Relaxed structures: bilayer Co(OH)2

The layers stand free in vacuum.

One layer alone (1 Co, 2 H and 2 O atoms), relaxed in r2SCAN+rVV10:
5
Lattice="3.1213 -0.0018 0 -1.5595 2.7365 0 0 0 22.68" pbc="T T F"
H -0.758 2.308 11.61
O -0.758 2.372 12.568
Co 0.803 1.491 13.612
O 2.363 0.611 14.656
H 2.363 0.675 15.613
